Relaxed crystal structures

CsFe(SeO4)2 (C2/m), relaxed in r2SCAN+U:
{"group": "C2/m", "cell": {"a": 9.167, "b": 5.383, "c": 8.895, "beta": 90.41}, "sites": [["Cs", "2a", 0, 0, 0], ["Fe", "2c", 0, 0, 0.5], ["Se", "4i", 0.3174, 0, 0.31], ["O", "4i", 0.1368, 0, 0.3237], ["O", "4i", 0.3569, 0, 0.133], ["O", "8j", 0.1214, 0.2492, 0.6062]]}

CsCoFeO4 (C2), relaxed in r2SCAN+U:
{"group": "I2", "cell": {"a": 9.154, "b": 5.69, "c": 9.778, "beta": 90.25}, "sites": [["Cs", "4c", 0.7482, 0.25, 0.5293], ["Fe", "4c", 0.9455, 0.2667, 0.1692], ["Co", "4c", 0.5538, 0.2655, 0.1672], ["O", "2a", 0, 0.3634, 0], ["O", "2b", 0.5, 0.3606, 0], ["O", "4c", 0.7453, 0.2598, 0.1754], ["O", "4c", 0.0151, 0.9708, 0.2117], ["O", "4c", 0.014, 0.4799, 0.2976]]}

CsCoFeO4 (P312), relaxed in r2SCAN+U:
{"group": "P312", "cell": {"a": 5.597, "c": 9.44}, "sites": [["Cs", "1a", 0, 0, 0], ["Cs", "1b", 0, 0, 0.5], ["Fe", "2h", "1/3", "2/3", 0.1925], ["Co", "2i", "2/3", "1/3", 0.3101], ["O", "1c", "1/3", "2/3", 0], ["O", "1f", "2/3", "1/3", 0.5], ["O", "6l", 0.3983, 0.0071, 0.2538]]}

CsCoFeO4 (P312), relaxed in r2SCAN:
{"group": "P312", "cell": {"a": 5.583, "c": 9.385}, "sites": [["Cs", "1a", 0, 0, 0], ["Cs", "1b", 0, 0, 0.5], ["Fe", "2h", "1/3", "2/3", 0.1919], ["Co", "2i", "2/3", "1/3", 0.3098], ["O", "1c", "1/3", "2/3", 0], ["O", "1f", "2/3", "1/3", 0.5], ["O", "6l", 0.4025, 0.004, 0.2521]]}
